Relaxed structures from a DFT study of As on Ga's site at the As core of the 30° Shockley partial in GaAs (F-43m)

They can include metastable forms and reference structures, such as a clean host or a free molecule. Learned potentials proposed many of the starting structures, and made any amorphous part.

The defect in the dipole's cell (As289Ga287, charge +2), relaxed in r2SCAN:
576
Lattice="21.4436 -19.6645 0.9696 20.3312 19.6645 -0.8532 0 0 16.0337" pbc="T T T"
As 12.497 9.407 -0.36
Ga 28.747 10.165 -0.291
As 17.198 6.132 -0.183
As 24.157 6.128 -0.153
Ga 19.519 6.941 -0.151
Ga 26.466 6.932 -0.206
As 19.49 9.395 -0.164
As 26.429 9.4 -0.211
Ga 14.832 10.217 -0.233
Ga 21.804 10.207 -0.158
As 14.857 12.677 -0.206
As 21.92 2.855 -0.072
Ga 17.268 3.683 -0.118
Ga 24.226 3.67 -0.099
As 21.805 12.662 -0.122
Ga 17.188 13.49 -0.132
Ga 24.106 13.488 -0.15
As 24.125 15.937 -0.073
Ga 22.037 0.403 0.045
As 17.25 15.945 -0.046
Ga 19.576 16.782 -0.018
As 12.972 -0.455 0.142
Ga 15.229 0.416 0.051
Ga 26.866 -2.861 0.237
Ga 13.055 -2.908 0.281
As 29.297 -6.938 0.401
As 31.645 -3.587 0.395
As 10.724 -6.275 0.47
Ga 31.626 -6.069 0.495
As 10.738 -3.849 0.484
As 8.358 -7.017 0.592
Ga 6.075 -2.884 0.724
Ga 34 -2.809 0.861
As 6.14 -0.421 0.861
Ga 3.896 0.451 0.969
As 41.223 -0.42 1.101
Ga 38.932 0.413 1.161
As 4.22 2.889 1.204
As 34.164 -0.366 1.28
Ga 6.583 3.683 1.266
As 6.64 6.14 1.368
Ga 34.491 3.739 1.507
As 34.531 6.186 1.539
Ga 8.983 6.931 1.557
Ga 11.331 10.254 1.617
As 11.429 2.805 1.683
As 32.192 2.992 1.676
As 13.692 6.13 1.721
Ga 29.908 6.966 1.673
As 29.885 9.418 1.707
As 9.599 -0.643 1.765
Ga 13.748 3.676 1.799
Ga 27.681 3.667 1.849
As 27.62 6.128 1.791
Ga 16.021 6.947 1.806
As 16.003 9.402 1.784
As 22.962 9.389 1.841
Ga 18.327 10.215 1.838
Ga 25.269 10.195 1.81
As 25.264 12.648 1.826
As 18.439 2.861 1.911
As 25.384 2.853 1.91
Ga 20.753 3.673 1.92
As 20.683 6.125 1.861
Ga 22.995 6.934 1.853
As 18.341 12.67 1.874
Ga 20.657 13.491 1.894
As 23.224 -0.42 2.047
As 30.045 -0.412 1.954
Ga 25.526 0.399 2.008
As 20.704 15.946 1.978
Ga 23.013 16.784 1.963
As 16.286 -0.406 2.115
Ga 11.777 0.398 2.082
Ga 18.59 0.416 2.069
As 18.73 -16.787 2.21
Ga 21.041 -15.955 2.176
As 21.05 -3.683 2.19
Ga 16.437 -2.851 2.215
Ga 23.365 -2.87 2.191
As 21.107 -13.501 2.252
Ga 16.504 -12.676 2.312
Ga 23.427 -12.682 2.261
As 16.51 -10.222 2.337
As 23.452 -10.227 2.289
Ga 18.822 -9.405 2.29
Ga 25.778 -9.414 2.332
As 18.796 -6.952 2.274
As 25.77 -6.958 2.306
Ga 14.21 -6.122 2.325
Ga 21.112 -6.134 2.257
As 14.129 -3.685 2.317
As 28.055 -3.681 2.284
Ga 30.376 -2.825 2.321
Ga 11.864 -9.496 2.442
Ga 28.097 -6.136 2.378
Ga 32.171 0.649 2.377
As 30.452 -10.259 2.484
As 11.878 -7 2.516
As 32.795 -6.935 2.535
Ga 9.511 -3.004 2.477
Ga 7.216 -6.166 2.679
As 7.217 -3.738 2.684
Ga 35.137 -6.149 2.757
As 35.191 -3.692 2.843
Ga 7.488 0.41 2.755
Ga 37.544 -2.888 2.938
As 2.831 -0.419 2.978
Ga 0.543 0.426 3.038
As 37.79 -0.435 3.148
Ga 35.507 0.364 3.245
As 7.802 2.822 3.258
As 35.618 2.856 3.462
Ga 10.174 3.589 3.61
As 10.167 6.071 3.594
Ga 33.374 6.99 3.554
As 12.497 9.406 3.649
Ga 31.084 3.838 3.69
As 31.051 6.257 3.682
Ga 12.496 6.933 3.7
Ga 28.725 10.208 3.733
As 14.933 2.86 3.847
As 28.842 2.857 3.841
As 17.194 6.128 3.826
Ga 26.463 6.937 3.802
As 19.492 9.395 3.843
As 26.426 9.393 3.801
Ga 14.829 10.222 3.776
As 14.849 12.683 3.806
As 21.921 2.853 3.934
Ga 17.262 3.677 3.895
Ga 24.223 3.666 3.908
As 24.159 6.122 3.854
Ga 19.516 6.94 3.858
Ga 21.807 10.21 3.851
As 21.82 12.668 3.881
Ga 17.179 13.491 3.882
Ga 24.129 13.494 3.863
As 24.168 15.951 3.935
Ga 22.069 0.403 4.042
Ga 28.916 0.373 3.979
As 17.232 15.946 3.975
Ga 19.556 16.78 3.997
As 19.772 -0.415 4.064
As 26.63 -0.424 4.057
Ga 15.071 0.422 4.09
As 22.183 -16.779 4.174
Ga 17.578 -15.965 4.232
Ga 24.51 -15.948 4.185
As 17.583 -3.684 4.218
As 24.535 -3.693 4.219
Ga 19.891 -2.864 4.184
As 12.741 -0.423 4.205
As 17.641 -13.504 4.3
As 24.584 -13.495 4.268
Ga 19.952 -12.683 4.264
Ga 26.917 -12.685 4.331
As 19.967 -10.225 4.293
Ga 15.356 -9.415 4.346
Ga 22.286 -9.409 4.289
As 15.313 -6.964 4.338
As 22.268 -6.955 4.271
Ga 17.632 -6.133 4.271
Ga 24.591 -6.145 4.295
Ga 12.952 -2.862 4.313
Ga 26.854 -2.869 4.253
As 13.047 -10.222 4.435
As 26.953 -10.225 4.35
As 29.301 -6.935 4.409
As 31.661 -3.585 4.4
Ga 29.288 -9.407 4.46
Ga 10.624 -6.102 4.533
Ga 31.632 -6.068 4.501
As 10.645 -3.641 4.527
As 8.372 -7.003 4.627
Ga 6.141 -2.883 4.752
As 6.41 -0.43 4.827
Ga 34.04 -2.847 4.854
Ga 4.079 0.427 4.942
Ga 32.257 0.646 4.861
As 41.151 -0.421 5.131
Ga 38.862 0.417 5.204
As 4.247 2.879 5.202
As 34.381 -0.432 5.276
Ga 6.596 3.679 5.26
As 6.649 6.138 5.363
Ga 34.508 3.755 5.482
As 34.531 6.204 5.541
As 32.229 2.973 5.638
Ga 8.989 6.932 5.558
Ga 11.331 10.257 5.625
As 11.39 2.793 5.716
As 13.681 6.118 5.735
Ga 29.899 6.993 5.712
As 29.887 9.435 5.719
Ga 13.73 3.658 5.817
Ga 27.671 3.674 5.828
As 27.616 6.133 5.799
Ga 16.014 6.94 5.814
As 16.001 9.397 5.79
Ga 18.327 10.21 5.845
Ga 25.262 10.194 5.818
As 30.245 -0.354 5.948
As 18.444 2.861 5.917
As 25.376 2.852 5.919
Ga 20.755 3.672 5.927
As 20.684 6.123 5.868
Ga 22.994 6.932 5.858
As 22.958 9.385 5.85
As 25.25 12.645 5.854
As 18.346 12.666 5.877
Ga 20.662 13.49 5.896
Ga 18.605 0.414 6.041
Ga 25.487 0.398 6.047
As 20.711 15.946 5.976
Ga 23.02 16.789 5.959
As 16.31 -0.414 6.061
As 23.196 -0.424 6.075
As 18.715 -16.784 6.222
Ga 21.03 -15.952 6.188
As 21.043 -3.685 6.204
Ga 16.423 -2.861 6.21
Ga 23.358 -2.873 6.203
As 21.101 -13.497 6.262
Ga 16.504 -12.666 6.317
Ga 23.421 -12.674 6.271
As 16.502 -10.213 6.347
As 23.451 -10.219 6.297
Ga 18.814 -9.402 6.3
Ga 25.78 -9.407 6.342
As 18.779 -6.949 6.282
As 25.777 -6.949 6.314
Ga 14.165 -6.147 6.349
Ga 21.099 -6.136 6.265
As 14.127 -3.7 6.288
As 28.078 -3.661 6.288
Ga 30.405 -2.787 6.319
Ga 11.628 0.4 6.277
Ga 11.867 -9.448 6.446
As 11.872 -7.004 6.433
Ga 28.108 -6.122 6.384
As 30.454 -10.259 6.489
As 32.793 -6.933 6.546
Ga 7.208 -6.204 6.655
As 7.218 -3.768 6.725
Ga 9.507 -2.988 6.65
Ga 35.133 -6.147 6.777
As 35.175 -3.688 6.879
As 2.868 -0.412 6.918
Ga 37.523 -2.875 6.959
Ga 0.576 0.426 6.994
Ga 7.345 0.448 6.955
As 37.704 -0.414 7.204
As 9.514 -0.598 7.259
Ga 35.408 0.448 7.335
As 7.759 2.861 7.29
As 35.597 2.91 7.48
Ga 10.149 3.613 7.631
As 10.158 6.088 7.606
Ga 33.368 6.992 7.567
Ga 31.086 3.72 7.674
As 31.07 6.176 7.677
Ga 12.493 6.939 7.709
As 12.498 9.41 7.657
Ga 28.712 10.218 7.73
As 28.814 2.88 7.838
As 17.199 6.136 7.834
Ga 26.454 6.928 7.81
As 26.422 9.383 7.807
Ga 14.833 10.218 7.784
As 14.86 12.678 7.811
Ga 29.003 0.434 7.912
As 14.954 2.859 7.853
As 21.916 2.851 7.945
Ga 17.269 3.688 7.899
Ga 24.221 3.666 7.918
As 24.151 6.119 7.864
Ga 19.52 6.943 7.865
As 19.49 9.396 7.853
Ga 21.803 10.208 7.859
As 21.802 12.662 7.896
Ga 17.191 13.491 7.885
Ga 24.103 13.484 7.869
As 24.131 15.936 7.944
As 26.702 -0.413 8.033
As 17.25 15.946 7.971
Ga 19.576 16.782 8
As 19.729 -0.413 8.081
Ga 15.223 0.425 8.069
Ga 22.033 0.399 8.061
As 22.191 -16.78 8.172
Ga 17.577 -15.957 8.247
Ga 24.518 -15.949 8.183
As 17.567 -3.681 8.226
As 24.544 -3.686 8.225
Ga 19.875 -2.862 8.193
As 12.976 -0.446 8.158
As 17.637 -13.497 8.31
As 24.588 -13.496 8.267
Ga 19.949 -12.679 8.275
Ga 26.923 -12.693 8.332
As 19.967 -10.222 8.3
Ga 22.286 -9.407 8.298
As 22.267 -6.952 8.276
Ga 17.623 -6.132 8.288
Ga 24.593 -6.14 8.3
Ga 12.99 -2.9 8.303
Ga 26.866 -2.861 8.253
As 13.028 -10.217 8.447
As 26.954 -10.23 8.356
Ga 15.338 -9.409 8.36
As 15.312 -6.956 8.351
As 29.297 -6.937 8.418
As 31.645 -3.587 8.411
Ga 29.287 -9.411 8.466
Ga 10.717 -6.293 8.489
Ga 31.626 -6.068 8.512
As 10.762 -3.887 8.497
As 8.39 -7.011 8.615
Ga 6.085 -2.887 8.743
Ga 34 -2.808 8.877
As 6.135 -0.418 8.88
Ga 3.895 0.452 8.987
As 41.223 -0.42 9.118
Ga 38.932 0.414 9.178
As 4.218 2.891 9.221
As 34.164 -0.365 9.296
Ga 6.577 3.695 9.283
As 6.638 6.149 9.386
Ga 34.487 3.749 9.524
As 34.524 6.198 9.556
Ga 8.983 6.933 9.574
Ga 11.332 10.256 9.634
As 11.432 2.818 9.7
As 32.191 2.993 9.691
As 13.694 6.136 9.739
Ga 29.904 6.982 9.685
As 29.889 9.427 9.705
As 9.583 -0.605 9.782
Ga 13.749 3.683 9.814
As 27.62 6.128 9.804
Ga 16.023 6.95 9.823
As 16.005 9.405 9.802
Ga 25.264 10.199 9.816
As 18.438 2.86 9.927
As 25.383 2.852 9.926
Ga 20.751 3.672 9.936
Ga 27.68 3.669 9.865
As 20.682 6.124 9.878
Ga 22.993 6.933 9.868
As 22.959 9.387 9.858
Ga 18.329 10.216 9.855
As 18.344 12.672 9.894
As 25.258 12.652 9.851
Ga 20.661 13.492 9.913
As 30.045 -0.411 9.971
Ga 25.525 0.398 10.025
As 20.705 15.946 9.996
Ga 23.015 16.782 9.975
As 16.285 -0.409 10.127
As 23.223 -0.421 10.064
Ga 11.77 0.41 10.088
Ga 18.587 0.415 10.085
As 18.729 -16.786 10.225
Ga 21.04 -15.954 10.192
As 21.048 -3.684 10.205
Ga 16.422 -2.856 10.229
Ga 23.363 -2.871 10.208
As 21.106 -13.499 10.267
Ga 16.498 -12.669 10.33
Ga 23.427 -12.681 10.277
As 23.45 -10.226 10.304
Ga 18.814 -9.403 10.307
Ga 25.777 -9.415 10.348
As 18.785 -6.951 10.29
As 25.769 -6.958 10.321
Ga 21.104 -6.135 10.274
As 14.125 -3.696 10.316
As 28.055 -3.681 10.301
Ga 30.376 -2.825 10.338
As 16.501 -10.216 10.351
Ga 14.16 -6.145 10.363
Ga 28.096 -6.136 10.394
Ga 9.542 -2.99 10.41
Ga 32.172 0.65 10.393
As 30.452 -10.257 10.501
Ga 11.867 -9.446 10.48
As 11.868 -6.999 10.519
As 32.796 -6.934 10.552
Ga 7.216 -6.191 10.616
As 7.246 -3.751 10.686
Ga 35.138 -6.149 10.773
Ga 7.49 0.428 10.763
As 35.191 -3.691 10.86
Ga 37.544 -2.888 10.955
As 2.831 -0.42 10.995
Ga 0.544 0.425 11.055
As 37.791 -0.435 11.164
Ga 35.507 0.364 11.261
As 7.796 2.834 11.275
As 35.618 2.856 11.475
Ga 10.169 3.592 11.623
As 10.167 6.074 11.612
Ga 33.375 6.988 11.584
Ga 31.084 3.836 11.705
As 31.05 6.256 11.692
Ga 12.496 6.934 11.717
As 12.497 9.407 11.667
Ga 28.724 10.207 11.718
As 17.194 6.129 11.843
Ga 26.462 6.936 11.812
As 26.426 9.392 11.809
Ga 14.829 10.223 11.794
As 14.849 12.684 11.823
As 14.933 2.861 11.862
As 28.842 2.857 11.857
Ga 17.262 3.677 11.911
Ga 24.223 3.666 11.924
As 24.159 6.122 11.869
Ga 19.516 6.941 11.875
As 19.493 9.396 11.861
Ga 21.808 10.211 11.867
As 21.824 12.668 11.907
Ga 17.179 13.491 11.899
Ga 24.134 13.494 11.874
As 24.173 15.951 11.948
Ga 28.916 0.373 11.996
As 21.92 2.853 11.95
As 17.232 15.946 11.992
Ga 19.556 16.78 12.013
As 19.773 -0.415 12.079
As 26.63 -0.425 12.073
Ga 15.072 0.422 12.099
Ga 22.069 0.403 12.058
As 22.183 -16.779 12.19
Ga 17.579 -15.965 12.247
Ga 24.51 -15.947 12.201
As 17.586 -3.685 12.228
As 24.535 -3.693 12.236
Ga 19.892 -2.864 12.2
As 12.742 -0.425 12.209
As 17.641 -13.504 12.314
As 24.584 -13.494 12.285
Ga 19.952 -12.683 12.28
Ga 26.917 -12.684 12.35
As 19.968 -10.226 12.306
Ga 22.287 -9.409 12.305
As 22.269 -6.955 12.285
Ga 17.638 -6.134 12.299
Ga 24.592 -6.145 12.31
Ga 12.954 -2.864 12.297
Ga 26.854 -2.869 12.27
As 26.953 -10.224 12.368
Ga 15.357 -9.415 12.37
As 15.32 -6.965 12.354
As 29.301 -6.934 12.425
As 31.661 -3.585 12.416
As 13.048 -10.224 12.457
Ga 29.287 -9.406 12.477
Ga 10.626 -6.104 12.465
Ga 31.632 -6.067 12.517
As 10.645 -3.643 12.5
As 8.374 -7.004 12.601
Ga 6.148 -2.886 12.724
As 6.414 -0.432 12.832
Ga 34.041 -2.847 12.871
Ga 32.257 0.644 12.876
Ga 4.082 0.425 12.958
As 41.152 -0.421 13.148
Ga 38.863 0.416 13.221
As 4.248 2.878 13.219
As 34.381 -0.432 13.292
Ga 6.596 3.678 13.278
As 6.649 6.137 13.384
Ga 34.512 3.744 13.5
As 34.539 6.19 13.558
Ga 8.988 6.932 13.575
Ga 11.33 10.257 13.642
As 11.387 2.786 13.732
As 32.23 2.971 13.653
Ga 29.901 6.973 13.723
As 29.88 9.421 13.714
Ga 13.728 3.653 13.832
Ga 27.671 3.671 13.844
As 13.68 6.114 13.752
As 27.614 6.132 13.812
Ga 16.013 6.938 13.831
As 16 9.396 13.808
Ga 25.268 10.191 13.823
As 18.445 2.861 13.933
As 25.376 2.852 13.935
Ga 20.757 3.673 13.944
As 20.686 6.125 13.885
Ga 22.997 6.933 13.873
As 22.962 9.387 13.867
Ga 18.326 10.209 13.862
As 25.266 12.643 13.878
As 18.345 12.666 13.896
Ga 20.661 13.49 13.913
As 30.245 -0.354 13.964
As 20.713 15.946 13.992
Ga 23.021 16.79 13.968
As 16.312 -0.412 14.073
As 23.197 -0.423 14.091
Ga 18.609 0.416 14.057
Ga 25.488 0.398 14.064
As 18.716 -16.785 14.238
Ga 21.031 -15.953 14.205
As 21.046 -3.685 14.22
Ga 16.442 -2.856 14.222
Ga 23.36 -2.872 14.22
As 21.102 -13.498 14.277
Ga 16.51 -12.674 14.335
Ga 23.422 -12.674 14.288
As 23.452 -10.22 14.313
Ga 18.824 -9.405 14.318
As 18.796 -6.952 14.3
As 25.778 -6.949 14.33
Ga 21.111 -6.136 14.284
As 14.136 -3.692 14.284
As 28.078 -3.661 14.305
Ga 30.405 -2.788 14.336
Ga 11.636 0.389 14.279
As 16.513 -10.22 14.361
Ga 25.781 -9.407 14.36
As 11.878 -7.013 14.423
Ga 14.22 -6.126 14.378
Ga 28.108 -6.122 14.401
As 30.453 -10.259 14.507
Ga 11.864 -9.504 14.481
As 32.792 -6.933 14.563
Ga 7.218 -6.182 14.594
Ga 9.484 -3.006 14.585
As 7.201 -3.76 14.73
Ga 35.131 -6.147 14.794
As 35.175 -3.688 14.896
As 2.87 -0.412 14.934
Ga 37.524 -2.876 14.976
Ga 0.576 0.426 15.011
Ga 7.352 0.428 14.962
As 37.706 -0.417 15.221
As 9.529 -0.634 15.268
As 7.765 2.845 15.303
Ga 35.41 0.442 15.352
As 35.601 2.902 15.498
Ga 10.15 3.607 15.648
As 10.157 6.083 15.623
Ga 33.376 6.963 15.584
Ga 31.087 3.712 15.691
As 31.071 6.171 15.694
Ga 12.492 6.936 15.725
Ga 29.003 0.433 15.929
As 14.95 2.851 15.869
As 28.814 2.879 15.855
As 26.703 -0.413 16.05
As 19.732 -0.41 16.098
As 22.192 -16.78 16.19
Ga 24.519 -15.951 16.199
As 17.573 -3.678 16.243
As 24.545 -3.685 16.242
Ga 19.883 -2.859 16.21
Ga 17.58 -15.961 16.264
As 17.642 -13.502 16.327
As 24.588 -13.498 16.285
Ga 19.953 -12.682 16.292
As 19.974 -10.225 16.317
Ga 22.291 -9.407 16.316
As 22.275 -6.953 16.295
Ga 17.652 -6.128 16.304
Ga 24.598 -6.139 16.318
Ga 26.923 -12.695 16.351
As 26.954 -10.232 16.374
Ga 15.36 -9.425 16.375
As 15.339 -6.967 16.365
As 13.048 -10.238 16.464
Ga 29.287 -9.411 16.484
